Relaxed surfaces of TaZnPt6 (Fm-3m)

Miller indices refer to the conventional cell with roughly a = 7.9 Å. A slab's termination, or an adsorbate's site, needn't be the most stable one. Unless it was free, the lattice is the bulk crystal's, which may come from another functional.

A (100) slab (18 Pt, 3 Ta and 3 Zn atoms), relaxed in r2SCAN:
24
Lattice="5.559 0 0 0 5.559 0 0 0 26.6924" pbc="T T F"
Pt 4.186 1.374 7.739
Pt 4.186 4.185 7.739
Pt 2.506 0 9.318
Ta 5.549 0 9.402
Pt 0.124 2.779 9.423
Zn 2.709 2.779 9.37
Pt 1.432 1.398 11.393
Pt 4.202 1.378 11.387
Pt 1.432 4.161 11.393
Pt 4.202 4.181 11.387
Zn 0.021 0 13.346
Pt 2.79 0 13.346
Pt 0.05 2.779 13.346
Ta 2.79 2.779 13.346
Pt 1.432 1.398 15.299
Pt 4.202 1.378 15.305
Pt 1.432 4.161 15.299
Pt 4.202 4.181 15.305
Ta 5.549 0 17.29
Pt 0.124 2.779 17.269
Zn 2.709 2.779 17.322
Pt 2.506 0 17.375
Pt 4.186 1.374 18.954
Pt 4.186 4.185 18.954

A (111) slab (18 Pt, 3 Ta and 3 Zn atoms), relaxed in r2SCAN with the first 8 atoms held:
24
Lattice="5.559 0 0 -2.7795 4.8142 0 0 0 26.2472" pbc="T T F"
Zn 0 0 11.989
Pt 2.779 0 11.989
Pt -1.39 2.407 11.989
Pt 1.39 2.407 11.989
Pt 0 1.605 14.258
Ta 2.779 1.605 14.258
Pt -1.39 4.012 14.258
Pt 1.39 4.012 14.258
Zn 2.779 1.605 7.435
Pt 0 1.625 7.454
Pt -1.372 4.002 7.454
Pt 1.372 4.002 7.454
Ta 0 3.209 9.543
Pt 1.387 0.801 9.756
Pt 4.172 0.801 9.756
Pt 2.779 3.213 9.756
Pt 1.394 0.805 16.528
Pt 4.165 0.805 16.528
Pt 2.779 3.204 16.528
Zn 0 3.209 16.577
Ta 0 0 18.7
Pt -1.364 2.422 18.806
Pt 1.364 2.422 18.806
Pt 0 4.785 18.806

A (311) slab (30 Pt, 5 Ta and 5 Zn atoms), relaxed in r2SCAN with the first 16 atoms held:
40
Lattice="5.559 0 0 -2.7795 9.2185 0 0 0 25.5666" pbc="T T F"
Pt 0 4.19 11.006
Ta 2.779 4.19 11.006
Pt -1.39 8.8 11.006
Pt 1.39 8.8 11.006
Pt 1.39 2.095 12.191
Pt 4.169 2.095 12.191
Zn 0 6.704 12.191
Pt 2.779 6.704 12.191
Ta 0 0 13.376
Pt 2.779 0 13.376
Pt -1.39 4.609 13.376
Pt 1.39 4.609 13.376
Pt 0 2.514 14.561
Zn 2.779 2.514 14.561
Pt -1.39 7.123 14.561
Pt 1.39 7.123 14.561
Zn 2.779 5.786 7.586
Pt 0 6.078 7.562
Pt 1.371 1.143 7.664
Pt 4.188 1.143 7.664
Pt 2.779 8.191 8.493
Pt 1.418 3.79 8.633
Pt 4.141 3.79 8.633
Ta 0 8.406 8.594
Zn 0 1.704 9.848
Pt 2.779 1.746 9.871
Pt -1.395 6.268 9.88
Pt 1.395 6.268 9.88
Pt 1.387 0.426 15.73
Pt 4.172 0.426 15.73
Pt 2.779 4.963 15.686
Ta 0 5.058 15.77
Pt 1.41 2.964 17.031
Pt 4.149 2.964 17.031
Zn 2.779 7.644 17.144
Pt 0 7.77 17.188
Pt -1.357 5.569 17.904
Pt 1.357 5.569 17.904
Pt 0 0.871 18.044
Ta 2.779 0.929 17.951

A (221) slab (48 Pt, 8 Ta and 8 Zn atoms), relaxed in r2SCAN with the first 24 atoms held:
64
Lattice="5.559 0 0 0 16.6769 0 0 0 24.727" pbc="T T F"
Zn 0 5.559 10.726
Pt 2.779 5.559 10.726
Pt 0 13.897 10.726
Ta 2.779 13.897 10.726
Pt 1.39 7.875 11.381
Pt 4.169 7.875 11.381
Pt 1.39 16.214 11.381
Pt 4.169 16.214 11.381
Ta 0 1.853 12.036
Pt 2.779 1.853 12.036
Pt 0 10.191 12.036
Zn 2.779 10.191 12.036
Pt 1.39 4.169 12.691
Pt 4.169 4.169 12.691
Pt 1.39 12.508 12.691
Pt 4.169 12.508 12.691
Pt 0 6.485 13.346
Ta 2.779 6.485 13.346
Zn 0 14.824 13.346
Pt 2.779 14.824 13.346
Pt 1.39 0.463 14.001
Pt 4.169 0.463 14.001
Pt 1.39 8.802 14.001
Pt 4.169 8.802 14.001
Pt 1.41 2.502 7.53
Pt 4.149 2.502 7.53
Pt 1.347 10.749 7.581
Pt 4.212 10.749 7.581
Zn 0 13.047 8.04
Ta 2.779 4.606 8.225
Pt 0 4.752 8.161
Pt 2.779 13.022 8.198
Pt 1.363 6.956 8.749
Pt 4.196 6.956 8.749
Pt 1.415 15.226 8.783
Pt 4.144 15.226 8.783
Zn 2.779 0.774 8.992
Ta 0 9.27 9.284
Pt 0 0.904 9.435
Pt 2.779 9.219 9.38
Pt 1.391 3.21 10.109
Pt 4.168 3.21 10.109
Pt 1.394 11.551 10.146
Pt 4.165 11.551 10.146
Zn 2.779 2.775 14.616
Pt 2.779 11.141 14.604
Pt 0 2.792 14.667
Ta 0 11.062 14.766
Pt 1.363 5.158 15.444
Pt 4.196 5.158 15.444
Pt 1.41 13.51 15.409
Pt 4.149 13.51 15.409
Pt 2.779 7.385 15.894
Ta 2.779 15.771 15.861
Zn 0 7.436 16.027
Pt 0 15.739 15.968
Pt 1.408 1.341 16.647
Pt 4.151 1.341 16.647
Pt 1.38 9.687 16.594
Pt 4.179 9.687 16.594
Ta 0 3.563 17.068
Pt 2.779 3.582 17.105
Zn 2.779 11.907 17.12
Pt 0 11.966 17.132

A (221) slab (48 Pt, 8 Ta and 8 Zn atoms), relaxed in r2SCAN with the first 28 atoms held:
64
Lattice="5.559 0 0 0 16.6769 0 0 0 25.3821" pbc="T T F"
Pt 0 6.485 10.726
Ta 2.779 6.485 10.726
Zn 0 14.824 10.726
Pt 2.779 14.824 10.726
Pt 1.39 0.463 11.381
Pt 4.169 0.463 11.381
Pt 1.39 8.802 11.381
Pt 4.169 8.802 11.381
Pt 0 2.779 12.036
Zn 2.779 2.779 12.036
Ta 0 11.118 12.036
Pt 2.779 11.118 12.036
Pt 1.39 5.096 12.691
Pt 4.169 5.096 12.691
Pt 1.39 13.434 12.691
Pt 4.169 13.434 12.691
Zn 0 7.412 13.346
Pt 2.779 7.412 13.346
Pt 0 15.75 13.346
Ta 2.779 15.75 13.346
Pt 1.39 1.39 14.001
Pt 4.169 1.39 14.001
Pt 1.39 9.728 14.001
Pt 4.169 9.728 14.001
Ta 0 3.706 14.656
Pt 2.779 3.706 14.656
Pt 0 12.044 14.656
Zn 2.779 12.044 14.656
Pt 1.347 3.362 7.58
Pt 4.212 3.362 7.58
Zn 0 5.67 8.059
Pt 2.779 5.642 8.19
Pt 0 13.988 8.278
Ta 2.779 14.017 8.322
Pt 1.37 16.237 8.722
Pt 4.189 16.237 8.722
Pt 1.43 7.86 8.805
Pt 4.129 7.86 8.805
Ta 0 1.883 9.285
Zn 2.779 10.145 9.334
Pt 2.779 1.821 9.387
Pt 0 10.186 9.48
Pt 1.419 12.421 9.947
Pt 4.14 12.421 9.947
Pt 1.396 4.15 10.145
Pt 4.163 4.15 10.145
Pt 1.389 14.372 15.279
Pt 4.17 14.372 15.279
Pt 1.414 6.121 15.406
Pt 4.145 6.121 15.406
Ta 2.779 8.383 15.874
Pt 2.779 16.665 15.931
Pt 0 8.347 15.982
Zn 0 0.108 16.347
Pt 1.384 2.322 16.587
Pt 4.175 2.322 16.587
Pt 1.417 10.632 16.622
Pt 4.142 10.632 16.622
Zn 2.779 4.543 17.138
Pt 0 4.571 17.082
Pt 2.779 12.835 17.247
Ta 0 12.978 17.159
Pt 1.371 15.088 17.856
Pt 4.188 15.088 17.856

A (531) slab (48 Pt, 8 Ta and 8 Zn atoms), relaxed in r2SCAN with the first 24 atoms held:
64
Lattice="9.6284 0 0 -1.6047 9.4938 0 0 0 24.8664" pbc="T T F"
Pt 0.802 0.136 10.772
Pt 5.617 0.136 10.772
Ta 0 4.883 10.772
Pt 4.814 4.883 10.772
Pt 3.209 1.356 11.437
Zn 8.024 1.356 11.437
Pt 2.407 6.103 11.437
Pt 7.221 6.103 11.437
Pt 0.802 2.577 12.101
Pt 5.617 2.577 12.101
Pt 0 7.324 12.101
Ta 4.814 7.324 12.101
Zn 3.209 3.798 12.765
Pt 8.024 3.798 12.765
Pt 2.407 8.544 12.765
Pt 7.221 8.544 12.765
Ta 1.605 0.271 13.43
Pt 6.419 0.271 13.43
Pt 0.802 5.018 13.43
Pt 5.617 5.018 13.43
Pt 4.012 1.492 14.094
Pt 8.826 1.492 14.094
Pt 3.209 6.239 14.094
Zn 8.024 6.239 14.094
Pt 5.849 8.413 7.544
Zn 1.576 3.663 7.657
Pt 6.36 3.682 7.67
Pt 0.753 8.406 7.72
Pt 4.772 0.118 8.172
Pt 3.941 4.687 8.152
Ta -1.542 9.428 8.231
Pt -0.754 4.721 8.26
Pt 2.458 1.428 8.596
Zn 6.371 6.076 8.601
Pt 7.205 1.287 8.773
Pt 1.55 6.01 8.786
Pt 0 2.338 9.314
Ta 4.808 2.462 9.312
Pt -0.94 7.165 9.363
Pt 4.015 7.192 9.451
Zn 1.637 8.416 10.149
Pt 7.275 3.624 10.173
Pt 2.371 3.677 10.176
Pt 6.389 8.433 10.154
Pt 1.626 2.684 14.686
Pt 0.78 7.505 14.733
Pt 5.639 7.468 14.742
Ta 6.392 2.675 14.786
Pt 4.057 3.967 15.446
Pt -0.663 3.982 15.512
Pt 8.039 8.753 15.537
Zn 3.269 8.717 15.602
Pt 2.416 0.38 16.044
Ta 1.634 5.101 16.08
Pt 6.486 5.12 16.131
Pt 7.239 0.235 16.369
Zn 0.02 1.634 16.713
Pt 4.895 1.614 16.684
Pt -0.876 6.425 16.714
Pt 4.153 6.459 16.79
Pt 7.285 2.75 17.168
Pt 2.292 2.927 17.248
Pt 1.678 7.325 17.241
Ta 6.419 7.496 17.21

A (211) slab (42 Pt, 7 Ta and 7 Zn atoms), relaxed in r2SCAN with the first 24 atoms held:
56
Lattice="5.559 0 0 0 13.6167 0 0 0 25.3308" pbc="T T F"
Pt 1.39 4.539 10.659
Pt 4.169 4.539 10.659
Pt 1.39 11.347 10.659
Pt 4.169 11.347 10.659
Pt 0 2.269 11.462
Zn 2.779 2.269 11.462
Pt 0 9.078 11.462
Ta 2.779 9.078 11.462
Pt 1.39 0 12.264
Pt 4.169 0 12.264
Pt 1.39 6.808 12.264
Pt 4.169 6.808 12.264
Ta 0 4.539 13.067
Pt 2.779 4.539 13.067
Zn 0 11.347 13.067
Pt 2.779 11.347 13.067
Pt 1.39 2.269 13.869
Pt 4.169 2.269 13.869
Pt 1.39 9.078 13.869
Pt 4.169 9.078 13.869
Pt 0 0 14.671
Ta 2.779 0 14.671
Pt 0 6.808 14.671
Zn 2.779 6.808 14.671
Pt 1.379 6.665 7.617
Pt 4.18 6.665 7.617
Pt 1.386 13.486 7.589
Pt 4.173 13.486 7.589
Pt 0 4.475 8.219
Zn 2.779 11.262 8.168
Pt 0 11.302 8.252
Ta 2.779 4.59 8.355
Pt 1.408 2.289 8.978
Pt 4.151 2.289 8.978
Pt 1.423 9.101 9.048
Pt 4.136 9.101 9.048
Ta 0 13.59 9.755
Pt 2.779 0.078 9.924
Zn 0 6.863 9.864
Pt 2.779 6.864 9.914
Pt 1.393 11.345 15.413
Pt 4.166 11.345 15.413
Pt 1.38 4.501 15.457
Pt 4.179 4.501 15.457
Ta 0 9.127 16.319
Pt 2.779 9.144 16.402
Pt 2.779 2.392 16.533
Zn 0 2.287 16.664
Pt 1.439 0.076 16.98
Pt 4.12 0.076 16.98
Pt 1.428 6.9 17.04
Pt 4.131 6.9 17.04
Ta 2.779 4.64 17.705
Pt 0 11.262 17.724
Zn 2.779 11.474 17.693
Pt 0 4.673 17.784

A (331) slab (36 Pt, 6 Ta and 6 Zn atoms), relaxed in r2SCAN with the first 16 atoms held:
48
Lattice="5.559 0 0 2.7795 12.1155 0 0 0 24.8196" pbc="T T F"
Pt 2.779 5.101 11.057
Zn 5.559 5.101 11.057
Pt 4.169 11.159 11.057
Pt 6.949 11.159 11.057
Pt 2.779 1.275 11.959
Ta 5.559 1.275 11.959
Pt 4.169 7.333 11.959
Pt 6.949 7.333 11.959
Pt 1.39 3.507 12.861
Pt 4.169 3.507 12.861
Zn 2.779 9.565 12.861
Pt 5.559 9.565 12.861
Ta 2.779 5.739 13.762
Pt 5.559 5.739 13.762
Pt 4.169 11.797 13.762
Pt 6.949 11.797 13.762
Pt 1.416 2.357 7.546
Pt 4.143 2.357 7.546
Pt 5.559 8.323 7.596
Zn 2.779 8.373 7.601
Pt 4.164 10.521 8.346
Pt 6.952 10.521 8.347
Pt 5.558 4.524 8.362
Ta 2.779 4.397 8.467
Zn 2.779 0.547 8.926
Pt 4.146 6.645 9.171
Pt 6.972 6.644 9.171
Pt 5.559 0.639 9.289
Ta 5.558 9.009 10.037
Pt 1.389 2.85 10.188
Pt 4.169 2.85 10.188
Pt 2.779 8.906 10.197
Zn 2.78 1.888 14.623
Pt 4.166 8.002 14.594
Pt 6.952 8.002 14.593
Pt 5.56 1.923 14.688
Pt 2.78 10.237 15.587
Pt 1.366 4.184 15.703
Pt 4.193 4.184 15.703
Ta 5.559 10.172 15.654
Pt 2.78 6.354 16.346
Pt 1.409 0.281 16.518
Pt 4.151 0.281 16.519
Zn 5.559 6.379 16.479
Ta 5.559 2.439 17.16
Pt 2.78 2.456 17.195
Pt 4.209 8.565 17.235
Pt 6.909 8.565 17.235

A (211) slab (42 Pt, 7 Ta and 7 Zn atoms), relaxed in r2SCAN:
56
Lattice="5.559 0 0 0 13.6167 0 0 0 26.1332" pbc="T T F"
Pt 1.455 6.492 7.604
Pt 4.145 13.415 7.714
Pt 5.352 4.535 8.265
Pt 0.077 11.309 8.35
Ta 2.805 4.526 8.384
Zn 2.799 11.231 8.35
Pt 4.106 2.216 9.009
Pt 1.369 2.327 9.021
Pt 1.46 9.019 9.047
Pt 4.181 9.059 9.119
Pt 2.586 0.027 9.813
Pt 2.866 6.791 9.817
Zn 5.521 6.831 9.759
Ta 0.003 13.584 9.782
Pt 4.172 4.497 10.708
Pt 1.384 4.554 10.653
Pt 1.42 11.324 10.728
Pt 4.195 11.381 10.718
Zn 2.783 2.25 11.426
Ta 2.795 9.072 11.379
Pt 0.006 2.274 11.471
Pt 0.031 9.078 11.508
Pt 4.177 0.028 12.223
Pt 1.407 0.025 12.272
Pt 1.397 6.8 12.251
Pt 4.177 6.817 12.254
Ta 0.019 4.539 13.067
Pt 2.783 4.539 13.067
Zn 0.02 11.347 13.067
Pt 2.815 11.347 13.067
Pt 1.397 2.278 13.882
Pt 4.177 2.261 13.879
Pt 4.177 9.05 13.91
Pt 1.407 9.053 13.861
Pt 0.031 0 14.625
Pt 0.006 6.804 14.662
Zn 2.783 6.828 14.707
Ta 2.795 0.005 14.754
Pt 4.172 4.58 15.425
Pt 4.195 11.313 15.415
Pt 1.42 11.37 15.406
Pt 1.384 4.524 15.48
Pt 2.866 2.287 16.316
Pt 2.586 9.051 16.32
Zn 5.521 2.246 16.375
Ta 0.003 9.111 16.351
Pt 4.181 0.018 17.015
Pt 1.46 0.058 17.086
Pt 1.369 6.751 17.112
Pt 4.106 6.862 17.124
Ta 2.805 4.552 17.749
Pt 0.077 11.386 17.783
Zn 2.799 11.463 17.783
Pt 5.352 4.543 17.869
Pt 4.145 9.279 18.419
Pt 1.455 2.586 18.529

A (511) slab (42 Pt, 7 Ta and 7 Zn atoms), relaxed in r2SCAN with the first 20 atoms held:
56
Lattice="5.559 0 0 -2.7795 14.4427 0 0 0 25.4907" pbc="T T F"
Ta 0 0 11.232
Pt 2.779 0 11.232
Pt -1.39 7.221 11.232
Pt 1.39 7.221 11.232
Pt 0 2.675 11.989
Zn 2.779 2.675 11.989
Pt -1.39 9.896 11.989
Pt 1.39 9.896 11.989
Ta 0 5.349 12.745
Pt 2.779 5.349 12.745
Pt -1.39 12.57 12.745
Pt 1.39 12.57 12.745
Pt 1.39 0.802 13.502
Pt 4.169 0.802 13.502
Pt 0 8.024 13.502
Zn 2.779 8.024 13.502
Pt 1.39 3.477 14.258
Pt 4.169 3.477 14.258
Ta 0 10.698 14.258
Pt 2.779 10.698 14.258
Pt 2.779 1.305 7.527
Zn 0 1.104 7.627
Pt 0 3.756 8.235
Ta 2.779 3.708 8.334
Pt -1.362 10.883 8.445
Pt 1.362 10.883 8.445
Zn 0 6.346 8.81
Pt 2.779 6.443 8.995
Pt -1.421 13.67 8.96
Pt 1.421 13.67 8.96
Pt 0 8.808 9.51
Ta 2.779 9.13 9.675
Pt 1.39 1.899 9.775
Pt 4.169 1.899 9.775
Pt 1.391 4.58 10.463
Pt 4.168 4.58 10.463
Zn 0 11.805 10.499
Pt 2.779 11.848 10.514
Pt 1.389 6.156 14.998
Pt 4.17 6.156 14.998
Pt 0 13.385 14.972
Zn 2.779 13.38 15.012
Pt 0 1.627 15.723
Ta 2.779 1.554 15.884
Pt -1.409 8.881 15.855
Pt 1.409 8.881 15.855
Pt -1.371 11.539 16.412
Pt 1.371 11.539 16.412
Zn 0 4.413 16.724
Pt 2.779 4.533 16.734
Ta 2.779 7.007 17.106
Pt 0 6.972 17.202
Pt -1.4 14.191 17.172
Pt 1.4 14.191 17.172
Pt 1.411 2.491 17.841
Pt 4.148 2.491 17.841

A (511) slab (42 Pt, 7 Ta and 7 Zn atoms), relaxed in r2SCAN with the first 24 atoms held:
56
Lattice="5.559 0 0 -2.7795 14.4427 0 0 0 24.7343" pbc="T T F"
Pt 0 2.675 10.476
Zn 2.779 2.675 10.476
Pt -1.39 9.896 10.476
Pt 1.39 9.896 10.476
Ta 0 5.349 11.232
Pt 2.779 5.349 11.232
Pt -1.39 12.57 11.232
Pt 1.39 12.57 11.232
Pt 1.39 0.802 11.989
Pt 4.169 0.802 11.989
Pt 0 8.024 11.989
Zn 2.779 8.024 11.989
Pt 1.39 3.477 12.745
Pt 4.169 3.477 12.745
Ta 0 10.698 12.745
Pt 2.779 10.698 12.745
Pt 1.39 6.152 13.502
Pt 4.169 6.152 13.502
Pt 0 13.373 13.502
Zn 2.779 13.373 13.502
Pt 0 1.605 14.258
Ta 2.779 1.605 14.258
Pt -1.39 8.826 14.258
Pt 1.39 8.826 14.258
Pt 2.779 6.593 7.523
Zn 0 6.389 7.617
Pt -1.405 13.55 7.652
Pt 1.405 13.55 7.652
Pt 0 8.985 8.233
Pt 1.406 1.847 8.304
Pt 4.153 1.847 8.304
Ta 2.779 9.025 8.302
Zn 0 11.58 8.715
Pt 2.779 11.523 8.76
Pt 1.365 4.534 8.972
Pt 4.194 4.534 8.972
Ta 0 0.057 9.602
Pt 1.392 7.2 9.781
Pt 4.167 7.2 9.781
Pt 0 14.418 9.772
Zn 0 4.298 14.985
Pt 2.779 4.271 14.961
Pt -1.39 11.517 14.985
Pt 1.39 11.517 14.985
Ta 2.779 6.937 15.809
Pt 0 7.191 15.941
Pt -1.408 14.191 15.89
Pt 1.408 14.191 15.89
Pt 1.414 2.422 16.407
Pt 4.145 2.422 16.407
Pt 2.779 9.649 16.474
Zn 0 9.657 16.643
Pt 1.371 5.167 17.07
Pt 4.188 5.167 17.07
Ta 2.779 12.306 17.07
Pt 0 12.192 17.206
